Relaxed point defects in MgHg4S5 (I-4m2)

Each is one defect in a periodic cell, named by the atoms that it adds and removes. Nearby atoms may have rearranged, and its site needn't be the most stable one. Unless it was free, the lattice is the bulk crystal's, which may come from another functional.

One interstitial As atom (AsHg36Mg9S45, charge -1), loosely relaxed in r2SCAN+rVV10:
91
Lattice="12.4305 0 0 0 12.4305 0 6.2153 6.2153 14.5235" pbc="T T T"
Mg 12.392 8.286 0.001
Mg 12.39 12.409 0.023
Mg 12.407 4.056 0.162
S 8.128 2.013 1.187
S 8.241 6.218 1.219
S 4.177 10.338 1.245
S 8.206 10.312 1.205
S 4.247 2.032 1.258
S 4.174 6.21 1.275
S 12.366 6.218 1.287
S 12.427 10.34 1.296
S 12.375 1.981 1.388
Hg 2.13 2.007 2.651
Hg 10.087 2.204 2.698
Hg 2.004 6.407 2.676
Hg 10.273 10.319 2.666
Hg 2.112 10.439 2.733
Hg 6.187 6.098 2.831
Hg 10.191 6.272 2.817
Hg 6.212 10.354 2.816
Hg 6.16 2.116 2.946
S 2.538 4.202 4.056
S 10.668 4.166 4.122
S 10.181 12.443 4.088
S 6.225 8.246 4.263
S 2.151 8.371 4.257
S 10.37 8.35 4.274
S 6.229 12.39 4.317
S 2.04 12.468 4.277
S 6.641 4.128 4.353
Hg 12.236 12.93 5.473
Hg 13.227 4.113 5.636
Hg 12.503 8.752 5.687
Hg 4.618 4.312 5.785
Hg 8.291 8.154 5.772
Hg 4.209 8.26 5.83
Hg 4.137 12.327 5.766
Hg 8.35 12.34 5.848
Hg 9.107 3.855 5.997
S 12.459 6.659 7.125
S 8.295 6.07 7.205
S 4.288 14.523 7.151
S 4.12 6.211 7.329
S 4.094 10.333 7.314
S 8.319 10.253 7.283
S 12.474 10.667 7.275
S 11.786 3.701 7.446
S 8.204 14.399 7.369
As 12.066 13.914 7.802
Hg 14.527 14.204 8.218
Hg 10.422 6.385 8.554
Hg 14.247 6.078 8.722
Hg 6.262 6.168 8.729
Hg 10.478 10.268 8.706
Hg 6.219 10.383 8.705
Hg 14.387 10.259 8.879
Hg 6.075 14.552 8.94
Hg 9.783 14.231 9.396
S 14.484 16.404 10.038
S 6.26 8.278 10.212
S 10.166 16.61 10.192
S 14.569 8.181 10.257
S 10.414 8.253 10.294
S 6.182 12.392 10.296
S 14.622 12.389 10.267
S 6.193 16.616 10.346
S 10.176 12.104 10.551
Hg 12.375 16.496 11.417
Hg 12.498 12.452 11.56
Hg 16.381 16.599 11.643
Hg 8.318 8.29 11.682
Hg 16.649 8.256 11.719
Hg 12.53 8.282 11.788
Hg 16.545 12.34 11.887
Hg 8.278 16.66 11.881
Hg 8.014 12.304 12.039
S 12.425 6.091 13.088
S 12.406 14.51 13.101
S 16.56 6.175 13.225
S 12.438 10.381 13.189
S 16.565 14.528 13.204
S 8.28 6.281 13.325
S 16.607 10.259 13.323
S 8.269 14.499 13.285
S 8.248 10.215 13.401
Mg 14.451 14.48 14.414
Mg 14.446 18.589 14.434
Mg 10.41 10.343 14.521
Mg 14.472 10.329 14.501
Mg 10.409 14.478 14.474
Mg 10.435 18.612 14.47

One interstitial As atom (AsHg36Mg9S45, charge +1), loosely relaxed in r2SCAN+rVV10:
91
Lattice="12.4305 0 0 0 12.4305 0 6.2153 6.2153 14.5235" pbc="T T T"
Mg 8.285 12.407 0.033
S 4.032 10.293 1.153
S 12.534 10.293 1.161
S 4.123 2.047 1.277
S 12.424 2.042 1.283
S 8.281 2.052 1.301
S 4.124 6.167 1.252
S 8.283 6.151 1.286
S 12.445 6.163 1.25
S 8.283 10.292 1.254
Hg 10.473 10.146 2.558
Hg 6.089 10.151 2.551
Hg 6.198 2.076 2.749
Hg 6.184 6.138 2.731
Hg 10.381 6.114 2.724
Hg 2.057 2.04 2.771
Hg 10.35 2.055 2.765
Hg 2.067 6.175 2.761
Hg 2.072 10.342 2.813
S 6.078 12.283 4.06
S 10.468 12.268 4.085
S 2.076 8.245 4.246
S 6.205 8.229 4.217
S 10.389 8.211 4.209
S 2.072 4.11 4.264
S 6.202 4.092 4.292
S 10.372 4.081 4.296
S 2.064 12.41 4.273
As 8.272 11.553 5.023
Hg 8.307 8.172 5.64
Hg 8.288 4.42 5.662
Hg 4.153 8.219 5.724
Hg 12.438 8.211 5.728
Hg 4.113 4.137 5.782
Hg 12.467 4.138 5.782
Hg 4.151 12.392 5.763
Hg 12.418 12.383 5.77
Hg 8.271 13.536 6.45
S 8.302 10.248 7.194
S 4.132 10.303 7.202
S 12.446 10.294 7.207
S 4.159 14.462 7.236
S 12.396 14.46 7.232
S 4.138 6.19 7.26
S 12.427 6.185 7.264
S 8.282 6.326 7.321
S 8.283 15.361 7.904
Hg 6.194 10.331 8.674
Hg 10.396 10.334 8.697
Hg 14.505 10.297 8.72
Hg 14.487 14.442 8.718
Hg 6.184 6.2 8.776
Hg 10.374 6.189 8.776
Hg 14.499 6.161 8.766
Hg 5.99 14.572 8.98
Hg 10.566 14.564 8.981
S 14.512 8.246 10.222
S 6.225 8.307 10.215
S 10.372 8.297 10.218
S 6.214 12.381 10.19
S 10.375 12.381 10.204
S 14.511 12.373 10.198
S 14.506 16.51 10.222
S 6.123 16.672 10.384
S 10.458 16.667 10.386
Hg 8.302 8.274 11.696
Hg 12.44 8.261 11.702
Hg 16.594 8.264 11.698
Hg 8.29 12.374 11.679
Hg 12.461 12.361 11.71
Hg 16.575 12.361 11.705
Hg 8.291 16.583 11.72
Hg 12.547 16.574 11.854
Hg 16.471 16.573 11.855
S 8.282 14.449 13.128
S 8.282 6.232 13.204
S 8.279 10.334 13.195
S 12.424 10.317 13.219
S 16.569 10.318 13.217
S 12.437 14.43 13.212
S 16.565 14.428 13.211
S 12.448 6.237 13.266
S 16.551 6.24 13.262
Mg 6.239 14.42 14.44
Mg 10.328 14.419 14.434
Mg 6.221 6.203 14.491
Mg 10.344 6.206 14.49
Mg 6.217 10.308 14.488
Mg 10.341 10.315 14.487
Mg 14.497 10.314 14.495
Mg 14.501 14.424 14.502

One interstitial As atom (AsHg36Mg9S45, atomic moments summing to 0.6 μB), loosely relaxed in r2SCAN+rVV10:
91
Lattice="12.4305 0 0 0 12.4305 0 6.2153 6.2153 14.5235" pbc="T T T"
Mg 12.409 12.428 0.019
Mg 12.431 4.098 0.074
S 8.217 2.039 1.242
S 4.21 6.21 1.248
S 8.24 6.219 1.225
S 4.166 10.336 1.246
S 4.224 2.044 1.257
S 12.418 2.034 1.339
S 12.408 6.218 1.273
S 8.254 10.337 1.253
S 12.415 10.348 1.276
Hg 2.092 6.376 2.642
Hg 2.132 2.005 2.677
Hg 10.253 2.105 2.714
Hg 10.275 6.308 2.724
Hg 2.083 10.364 2.71
Hg 10.32 10.368 2.735
Hg 6.23 6.137 2.828
Hg 6.204 10.35 2.783
Hg 6.217 2.073 2.86
S 2.357 4.192 4.06
S 10.442 4.199 4.13
S 2.12 8.324 4.246
S 2.096 12.418 4.218
S 10.337 12.447 4.2
S 6.402 4.114 4.342
S 6.224 8.263 4.254
S 10.356 8.327 4.253
S 6.224 12.398 4.298
Hg 12.797 4.21 5.379
Hg 12.435 12.759 5.61
Hg 8.292 8.235 5.749
Hg 12.466 8.481 5.697
Hg 8.633 4.047 5.843
Hg 4.328 4.182 5.781
Hg 4.181 8.278 5.771
Hg 8.34 12.327 5.761
Hg 4.132 12.363 5.76
S 12.459 6.426 7.14
S 8.3 6.166 7.244
S 12.424 10.468 7.212
S 4.088 14.49 7.209
S 4.156 6.214 7.274
S 4.119 10.334 7.282
S 8.288 10.298 7.277
S 8.219 14.421 7.273
S 11.78 3.485 7.473
As 12.353 13.856 7.861
Hg 10.43 6.276 8.65
Hg 14.425 6.218 8.664
Hg 10.419 10.26 8.704
Hg 14.411 10.29 8.731
Hg 6.202 10.36 8.747
Hg 6.119 14.506 8.743
Hg 6.245 6.176 8.756
Hg 14.702 14.458 8.974
Hg 9.869 14.344 9.203
S 6.241 8.269 10.226
S 14.538 8.25 10.244
S 6.213 12.424 10.247
S 14.509 16.626 10.243
S 10.392 8.245 10.271
S 14.613 12.292 10.345
S 6.201 16.549 10.26
S 10.214 16.627 10.274
S 10.246 12.204 10.422
Hg 12.355 16.549 11.619
Hg 8.309 8.264 11.707
Hg 16.608 8.271 11.708
Hg 12.465 12.422 11.678
Hg 12.49 8.271 11.753
Hg 8.228 16.605 11.84
Hg 16.566 16.601 11.757
Hg 8.144 12.343 11.901
Hg 16.661 12.351 11.857
S 12.427 6.163 13.175
S 16.568 6.223 13.248
S 12.438 10.349 13.209
S 12.424 14.503 13.151
S 16.563 14.503 13.22
S 8.269 6.246 13.286
S 8.272 10.264 13.315
S 16.6 10.28 13.297
S 8.27 14.484 13.262
Mg 10.39 10.339 14.513
Mg 14.487 10.338 14.509
Mg 10.388 14.485 14.479
Mg 14.47 14.501 14.468
Mg 18.619 14.501 14.518
Mg 10.387 18.623 14.492
Mg 14.472 18.613 14.488
